Relaxed structures from a DFT study of the gas-phase ligand exchange Ta(CH3)3Cl2 + BH3 → TaH(CH3)3Cl + BH2Cl

They can include metastable forms and fragments. Learned potentials proposed many of the starting structures.

The reactants' complex (1 B, 3 C, 2 Cl, 12 H and 1 Ta atoms, singlet), relaxed in ωB97X-D3(BJ):
19
pbc="F F F"
Ta 0.298 0.355 0.046
C 1.928 1.305 1.055
H 1.65 2.363 1.216
H 2.839 1.283 0.437
H 2.126 0.853 2.037
C -1.479 1.52 -0.374
H -1.723 1.559 -1.445
H -2.367 1.249 0.212
H -1.164 2.536 -0.064
C -1.15 -1.825 -0.508
H -1.708 -0.876 -0.384
H -1.416 -2.178 -1.515
H -1.583 -2.497 0.247
Cl 1.096 1.394 -1.886
Cl -0.667 0.24 2.193
B 0.466 -1.881 -0.356
H 1.01 -2.928 -0.536
H 0.834 -1.434 0.769
H 1.008 -1.039 -1.143

An intermediate (1 B, 3 C, 2 Cl, 12 H and 1 Ta atoms, singlet), relaxed in ωB97X-D3(BJ):
19
pbc="F F F"
Ta 0.292 0.206 0.044
C -0.53 2.141 -0.438
H -0.243 2.845 0.362
H -1.623 2.168 -0.552
H -0.056 2.486 -1.373
C 0.896 -0.417 2.019
H 1.86 -0.947 1.929
H 1.068 0.489 2.627
H 0.176 -1.058 2.546
C 0.928 -1.034 -1.611
H 1.195 -0.361 -2.444
H 0.212 -1.783 -1.977
H 1.854 -1.549 -1.303
Cl -2.046 0.184 1.374
Cl 2.381 1.207 -0.133
B -1.724 -0.996 -0.037
H -2.587 -1.76 -0.33
H -1.397 -0.247 -0.991
H -0.657 -1.574 0.289
